Relaxed structures: P-6m2 WN(10-10) on Ia-3 Mg3P2(110)

12 cells of WN(10-10) on 1 of Mg3P2(110), with [1-212] along [1-1-1]; the film is strained by +3.6% and −0.8% in the plane and −0.8% along its normal. The learned potential PET-MAD placed the film on the substrate, for up to three pairs of terminations. DFT then relaxed up to 6 Å on each side of the interface, with the rest of the substrate held and the rest of the film rigid, and the same atoms of each slab alone.

The interface (60 Mg, 60 N, 40 P and 60 W atoms), relaxed in r2SCAN+rVV10:
220
Lattice="10.365 0 0 -3.455 9.7722 0 0 0 44.8" pbc="T T F"
P 4.991 0.206 6.552
Mg 4.308 2.537 6.692
Mg 0.942 4.81 6.704
P 5.168 7.393 6.708
P 1.788 2.481 6.779
P -1.514 4.699 6.931
Mg 7.427 6.688 6.965
Mg 2.829 7.98 6.991
Mg -0.648 2.337 7.238
Mg 2.648 0.105 7.284
P 1.909 6.114 8.604
Mg 5.914 1.007 8.74
Mg 4.548 5.986 8.707
Mg 5.895 8.783 8.672
P -1.925 8.296 8.837
P 5.062 3.515 8.913
Mg 2.455 3.569 9.047
Mg 7.559 3.778 8.973
Mg -0.598 6.092 9.012
P 8.465 1.343 9.109
Mg -0.837 9.653 10.735
Mg 2.422 7.316 10.79
P 5.008 7.455 10.82
P 5.178 0.009 11.015
Mg -0.607 2.58 10.976
P -1.721 4.902 11.012
Mg 7.49 7.204 11.063
P 1.894 2.333 11.187
Mg 4.51 2.474 11.22
Mg 7.739 0.096 11.275
P -1.564 8.435 12.915
Mg 7.515 3.682 12.976
Mg -0.605 5.996 13.031
Mg 4.51 6.284 12.978
P 8.801 1.452 13.115
P 1.891 6.338 13.115
Mg 2.4 3.871 13.199
Mg 0.966 0.983 13.254
P 5.019 3.78 13.315
Mg 0.966 8.79 13.252
Mg 7.876 -0.001 14.955
P 8.474 5.002 15.031
Mg -2.626 7.52 15.009
Mg 4.284 2.156 15.176
P 1.727 2.443 15.23
P 5.182 7.329 15.23
Mg -0.829 2.73 15.285
P 1.891 9.657 15.43
Mg 5.944 4.887 15.506
Mg 2.626 7.139 15.452
P 8.801 1.106 17.146
Mg 2.489 3.903 17.208
Mg -0.966 5.869 17.209
Mg 1.055 1.015 17.262
P 5.019 3.434 17.346
P -1.891 8.32 17.346
Mg 0.605 8.662 17.43
Mg 6.305 1.204 17.485
P 1.564 6.223 17.546
Mg 5.855 8.374 17.483
Mg 9.31 2.413 19.241
Mg 6.081 4.79 19.186
P 1.564 2.558 19.262
Mg 2.85 7.458 19.407
P 5.182 0 19.462
Mg 4.06 2.314 19.517
P -1.728 4.886 19.462
Mg 0.829 4.982 19.738
P 5.346 7.214 19.662
Mg -2.4 7.36 19.683
Mg 1.035 1.419 21.438
P 5.352 3.557 21.372
Mg 0.6 8.538 21.423
Mg 6.317 1.112 21.485
P 8.809 1.46 21.601
P 1.909 6.341 21.562
Mg 7.876 3.882 21.717
P -1.914 8.672 21.736
Mg 5.823 8.76 21.712
Mg 4.42 5.869 21.767
P 5.024 0.117 23.447
Mg 4.295 2.613 23.442
Mg 1.011 4.895 23.414
Mg 7.654 6.965 23.504
P 1.748 2.471 23.725
Mg 2.55 0.094 23.791
P 5.166 7.311 23.827
Mg 2.631 7.648 23.771
P -1.525 4.782 23.873
Mg -0.778 2.244 23.959
P -1.876 8.379 25.441
P 1.865 6.045 25.542
Mg 5.775 0.958 25.727
P 5.107 3.425 25.689
Mg 7.541 3.67 25.728
P 8.233 1.246 25.82
Mg -0.585 6.173 25.782
Mg 4.431 5.836 25.873
Mg 5.886 8.759 25.929
Mg 2.418 3.529 26.044
W -1.617 8.342 27.713
N 7.582 3.745 27.83
N -1.074 6.084 27.847
N 5.722 1.088 27.85
N 3.374 2.846 27.91
N 1.185 4.327 27.921
N 5.157 5.369 27.886
N 6.827 7.556 27.9
N 4.662 9.217 27.94
N 1.865 0.562 27.961
N -0.456 2.157 27.988
N 3.006 6.991 28.005
N 0.607 8.55 27.955
W 7.888 1.604 28.432
W 5.49 3.225 28.385
W 0.892 6.56 28.585
W 3.767 0.773 28.742
W 1.449 2.43 28.695
W -0.785 4.072 28.657
W 3.219 4.864 28.682
W 7.227 5.683 28.707
W 4.921 7.321 28.688
W 2.636 8.927 28.672
W 6.822 9.647 28.665
N 7.055 0.498 30.189
N 4.709 2.148 30.155
N 8.561 2.785 30.226
N 6.297 4.343 30.169
N 0.176 5.394 30.233
N 0.611 1.23 30.325
N 2.309 3.595 30.335
N -2.295 6.824 30.32
N 1.632 7.643 30.273
N 5.825 8.542 30.316
N -0.528 9.377 30.337
N 4.127 6.215 30.356
W 8.982 0.887 31.042
W 6.603 2.37 30.994
W 4.312 4.103 30.966
W 8.282 4.779 31.008
W 2.148 5.74 31.028
W -2.545 8.956 31.04
W 1.426 9.651 31.048
W 2.659 1.588 31.093
W 0.326 3.348 31.071
W 6.139 6.496 31.104
W -0.327 7.261 31.058
W 3.829 8.246 31.063
N 1.758 0.382 32.691
N 5.789 1.196 32.691
N -0.545 2.01 32.691
N 3.486 2.825 32.691
N 7.516 3.639 32.691
N 1.182 4.453 32.691
N 5.213 5.268 32.691
N -1.121 6.082 32.691
N 2.91 6.896 32.691
N 6.94 7.711 32.691
N 0.606 8.525 32.691
N 4.637 9.339 32.691
W 3.773 0.789 33.506
W 7.804 1.603 33.506
W 1.47 2.417 33.506
W 5.501 3.232 33.506
W -0.833 4.046 33.506
W 3.198 4.861 33.506
W 7.228 5.675 33.506
W 0.894 6.489 33.506
W 4.925 7.304 33.506
W -1.409 8.118 33.506
W 2.622 8.932 33.506
W 6.653 9.747 33.506
N 6.944 0.391 35.122
N 0.61 1.205 35.122
N 4.641 2.019 35.122
N 8.671 2.834 35.122
N 2.337 3.648 35.122
N 6.368 4.462 35.122
N 0.034 5.277 35.122
N 4.065 6.091 35.122
N -2.269 6.905 35.122
N 1.761 7.72 35.122
N 5.792 8.534 35.122
N -0.542 9.348 35.122
W 8.957 0.799 35.963
W 2.623 1.613 35.963
W 6.654 2.427 35.963
W 0.32 3.242 35.963
W 4.351 4.056 35.963
W 8.382 4.87 35.963
W 2.048 5.685 35.963
W 6.078 6.499 35.963
W -0.256 7.314 35.963
W 3.775 8.128 35.963
W -2.559 8.942 35.963
W 1.472 9.757 35.963
N 1.764 0.393 37.612
N 5.794 1.207 37.612
N -0.54 2.021 37.612
N 3.491 2.836 37.612
N 7.522 3.65 37.612
N 1.188 4.465 37.612
N 5.219 5.279 37.612
N -1.116 6.093 37.612
N 2.915 6.908 37.612
N 6.946 7.722 37.612
N 0.612 8.536 37.612
N 4.643 9.351 37.612
W 3.778 0.797 38.291
W 7.809 1.611 38.291
W 1.475 2.425 38.291
W 5.505 3.24 38.291
W -0.829 4.054 38.291
W 3.202 4.868 38.291
W 7.233 5.683 38.291
W 0.899 6.497 38.291
W 4.93 7.311 38.291
W -1.405 8.126 38.291
W 2.626 8.94 38.291
W 6.657 9.755 38.291

The strained slab of P-6m2 WN(10-10) alone (60 N and 60 W atoms), relaxed in r2SCAN+rVV10:
120
Lattice="10.365 0 0 -3.455 9.7722 0 0 0 24" pbc="T T F"
N 1.736 0.433 6.809
N 5.767 1.247 6.809
N -0.567 2.062 6.809
N 3.463 2.876 6.809
N 7.494 3.69 6.809
N 1.16 4.505 6.809
N 5.191 5.319 6.809
N -1.143 6.133 6.809
N 2.888 6.947 6.809
N 6.918 7.762 6.809
N 0.584 8.576 6.809
N 4.615 9.391 6.809
W 10.084 0.025 7.509
W 3.751 0.84 7.509
W 7.781 1.654 7.509
W 1.447 2.468 7.509
W 5.478 3.283 7.509
W -0.856 4.097 7.509
W 3.174 4.911 7.509
W 7.206 5.726 7.509
W 0.871 6.54 7.508
W 4.902 7.354 7.509
W -1.432 8.169 7.509
W 2.599 8.983 7.509
N 6.918 0.432 9.164
N 0.585 1.249 9.163
N 4.616 2.062 9.163
N 8.647 2.877 9.163
N 2.313 3.691 9.163
N 6.343 4.505 9.163
N 0.009 5.32 9.163
N 4.04 6.133 9.163
N -2.294 6.949 9.163
N 1.736 7.762 9.163
N 5.767 8.577 9.164
N -0.566 9.392 9.163
W 4.905 0.027 9.922
W 8.932 0.838 9.922
W 2.602 1.657 9.922
W 6.633 2.47 9.922
W 0.295 3.281 9.922
W 4.329 4.099 9.922
W 8.36 4.914 9.922
W 2.023 5.724 9.922
W 6.056 6.542 9.922
W -0.278 7.357 9.922
W 3.75 8.167 9.922
W -2.581 8.986 9.922
N 1.733 0.427 11.563
N 5.764 1.241 11.563
N -0.571 2.056 11.563
N 3.46 2.87 11.563
N 7.491 3.684 11.563
N 1.157 4.499 11.563
N 5.188 5.313 11.563
N -1.146 6.128 11.563
N 2.884 6.942 11.563
N 6.915 7.756 11.563
N 0.581 8.571 11.563
N 4.612 9.385 11.563
W 10.082 0.02 12.378
W 3.748 0.834 12.378
W 7.779 1.649 12.378
W 1.445 2.463 12.378
W 5.476 3.277 12.378
W -0.859 4.092 12.378
W 3.172 4.906 12.378
W 7.203 5.72 12.378
W 0.869 6.535 12.378
W 4.9 7.349 12.378
W -1.434 8.163 12.378
W 2.596 8.978 12.378
N 6.919 0.436 13.995
N 0.584 1.25 13.995
N 4.615 2.065 13.995
N 8.646 2.879 13.995
N 2.312 3.693 13.995
N 6.343 4.508 13.995
N 0.009 5.322 13.995
N 4.039 6.137 13.995
N -2.295 6.951 13.995
N 1.736 7.765 13.995
N 5.767 8.58 13.995
N -0.567 9.394 13.995
W 4.901 0.03 14.835
W 8.932 0.844 14.835
W 2.598 1.659 14.835
W 6.629 2.473 14.835
W 0.295 3.287 14.835
W 4.326 4.102 14.835
W 8.357 4.916 14.835
W 2.022 5.73 14.835
W 6.053 6.545 14.835
W -0.281 7.359 14.835
W 3.75 8.173 14.835
W -2.584 8.988 14.835
N 1.738 0.438 16.485
N 5.769 1.253 16.485
N -0.565 2.067 16.485
N 3.466 2.881 16.485
N 7.497 3.696 16.485
N 1.162 4.51 16.485
N 5.193 5.324 16.485
N -1.141 6.139 16.485
N 2.89 6.953 16.485
N 6.921 7.767 16.485
N 0.587 8.582 16.485
N 4.617 9.396 16.485
W 10.087 0.028 17.164
W 3.753 0.842 17.164
W 7.784 1.657 17.164
W 1.449 2.471 17.164
W 5.48 3.285 17.164
W -0.854 4.1 17.164
W 3.177 4.914 17.164
W 7.208 5.728 17.164
W 0.874 6.543 17.164
W 4.904 7.357 17.164
W -1.43 8.171 17.164
W 2.601 8.986 17.164

The interface (60 Mg, 60 N, 40 P and 60 W atoms), relaxed in r2SCAN+rVV10:
220
Lattice="10.365 0 0 -3.455 9.7722 0 0 0 44.8" pbc="T T F"
P 1.97 6.042 6.603
P -1.824 8.316 6.791
Mg 5.913 1.076 6.893
P 4.918 3.377 6.868
P 8.389 1.398 7.024
Mg 4.399 5.837 6.988
Mg 6.279 9.114 6.987
Mg -0.38 6.368 7.134
Mg 2.368 3.721 7.254
Mg 7.32 3.669 7.351
Mg -0.865 9.647 8.629
Mg 2.407 7.288 8.736
P 5.074 7.511 8.744
Mg -0.622 2.533 8.913
Mg 7.602 7.211 8.936
P -1.613 4.895 8.957
P 1.683 9.751 9.004
Mg 7.687 0.139 9.248
P 1.855 2.284 9.21
Mg 4.47 2.453 9.25
Mg 4.535 6.312 10.941
P -1.575 8.423 10.917
Mg 7.545 3.701 10.97
P 8.79 1.45 11.109
Mg -0.594 6.023 11.055
P 1.907 6.345 11.109
Mg 2.387 3.877 11.196
Mg 0.948 0.952 11.263
P 5.031 3.797 11.297
Mg 0.928 8.777 11.254
Mg 7.876 -0.001 12.938
P 8.474 5.002 13.014
Mg -2.626 7.52 12.993
Mg 4.284 2.156 13.159
P 1.727 2.443 13.214
P 5.182 7.329 13.214
Mg -0.829 2.73 13.268
Mg 2.626 7.139 13.435
P 1.891 9.657 13.414
Mg 5.944 4.887 13.489
P 8.801 1.106 15.13
Mg 1.055 1.015 15.245
Mg 2.489 3.903 15.191
Mg -0.966 5.869 15.193
P 5.019 3.434 15.33
P -1.891 8.32 15.33
Mg 0.605 8.662 15.414
Mg 6.305 1.204 15.468
P 1.564 6.223 15.529
Mg 5.855 8.374 15.466
Mg 9.31 2.413 17.224
P 1.564 2.558 17.245
Mg 6.081 4.79 17.17
P 5.182 0 17.445
P -1.728 4.886 17.445
Mg 2.85 7.458 17.391
Mg 4.06 2.314 17.5
P 5.346 7.214 17.645
Mg 0.829 4.982 17.721
Mg -2.4 7.36 17.666
Mg 1.055 1.398 19.424
P 5.346 3.549 19.361
Mg 0.605 8.568 19.422
Mg 6.305 1.11 19.477
P 8.801 1.452 19.561
P 1.891 6.338 19.561
Mg 5.855 8.757 19.645
Mg 7.876 3.904 19.698
Mg 4.421 5.869 19.7
P -1.891 8.666 19.761
Mg 4.229 2.603 21.38
Mg 0.954 4.91 21.418
P 5.008 0.111 21.457
Mg 7.735 7.015 21.623
P 1.698 2.452 21.668
P 5.18 7.354 21.672
Mg 2.628 7.63 21.747
Mg 9.525 2.234 21.929
P -1.553 4.751 21.902
Mg 2.486 0.019 21.979
Mg 5.965 1.023 23.581
P 5.029 3.447 23.623
Mg 4.522 5.875 23.66
P 1.919 6.064 23.658
Mg 5.974 8.774 23.675
P -1.885 8.302 23.775
Mg 2.417 3.587 23.853
Mg 7.474 3.763 23.877
Mg -0.558 6.113 23.97
P 8.466 1.299 24.07
Mg 7.49 7.028 25.738
P 5.058 7.28 25.66
Mg -0.897 9.6 25.66
P 1.577 9.702 25.724
P 1.895 2.18 25.808
Mg 4.412 2.428 25.813
P 8.583 4.855 25.8
Mg -0.633 2.52 25.956
Mg 2.431 7.209 25.953
Mg 4.197 9.706 26.095
N 7.744 7.289 27.813
N -0.949 9.584 27.805
N 6.725 0.775 27.906
N 0.139 1.511 27.896
N 4.379 2.425 27.866
N 8.325 3.057 27.927
N 5.973 4.761 27.869
N 3.571 6.369 27.914
N 1.389 7.887 27.898
N 5.43 9.014 27.904
N 2.031 4.082 27.954
N -0.238 5.678 27.968
W 4.605 0.304 28.387
W 2.247 1.99 28.368
W 8.043 5.189 28.38
W 5.696 6.817 28.398
W 8.609 1.142 28.705
W 6.339 2.784 28.676
W -0.019 3.58 28.657
W 3.999 4.418 28.671
W 1.665 5.966 28.683
W -0.588 7.624 28.663
W 3.411 8.448 28.662
W -2.931 9.295 28.66
N 6.465 7.946 30.135
N 0.306 9.018 30.143
N 1.502 0.808 30.167
N 5.401 1.409 30.162
N 3.063 3.081 30.173
N 7.22 4.13 30.189
N 4.954 5.704 30.191
N -1.528 6.331 30.185
N 9.457 2.333 30.295
N 0.888 4.855 30.332
N 2.48 7.14 30.303
N 4.341 9.74 30.316
W 2.246 9.19 30.946
W 9.803 0.249 31.03
W 3.489 1.222 30.982
W 1.09 2.75 30.958
W 5.269 3.721 30.976
W -1.205 4.33 30.97
W 6.934 6.113 30.999
W 4.518 7.647 30.952
W -1.645 8.605 30.955
W 7.359 1.911 31.055
W 2.889 5.13 31.057
W 0.45 6.798 31.058
N 6.6 0.734 32.653
N 0.266 1.548 32.653
N 4.297 2.362 32.653
N 8.328 3.177 32.653
N 1.993 3.991 32.653
N 6.024 4.805 32.653
N -0.31 5.62 32.653
N 3.721 6.434 32.653
N 7.752 7.248 32.653
N 1.418 8.063 32.653
N 5.448 8.877 32.653
N -0.886 9.691 32.653
W 4.585 0.327 33.468
W 8.616 1.141 33.468
W 2.281 1.955 33.468
W 6.312 2.769 33.468
W -0.022 3.584 33.468
W 4.009 4.398 33.468
W 8.04 5.213 33.468
W 1.705 6.027 33.468
W 5.736 6.841 33.468
W -0.598 7.656 33.468
W 3.433 8.47 33.468
W -2.901 9.284 33.468
N 1.421 0.743 35.085
N 5.452 1.557 35.085
N 9.483 2.371 35.085
N 3.148 3.186 35.085
N 7.179 4 35.085
N 0.845 4.814 35.085
N 4.876 5.629 35.085
N -1.458 6.443 35.085
N 2.573 7.258 35.085
N 6.604 8.072 35.085
N 0.269 8.886 35.085
N 4.3 9.701 35.085
W 9.769 0.336 35.925
W 3.435 1.151 35.925
W 7.465 1.965 35.925
W 1.131 2.78 35.925
W 5.162 3.594 35.925
W -1.172 4.408 35.925
W 2.859 5.223 35.925
W 6.89 6.037 35.925
W 0.555 6.851 35.925
W 4.586 7.666 35.925
W -1.748 8.48 35.925
W 2.283 9.294 35.925
N 6.606 0.745 37.575
N 0.271 1.559 37.575
N 4.302 2.373 37.575
N 8.333 3.188 37.575
N 1.999 4.002 37.575
N 6.03 4.817 37.575
N -0.304 5.631 37.575
N 3.726 6.445 37.575
N 7.757 7.26 37.575
N 1.423 8.074 37.575
N 5.454 8.888 37.575
N -0.88 9.703 37.575
W 4.589 0.334 38.254
W 8.62 1.149 38.254
W 2.286 1.963 38.254
W 6.317 2.777 38.254
W -0.017 3.592 38.254
W 4.013 4.406 38.254
W 8.044 5.221 38.254
W 1.71 6.035 38.254
W 5.741 6.849 38.254
W -0.593 7.664 38.254
W 3.438 8.478 38.254
W -2.897 9.292 38.254
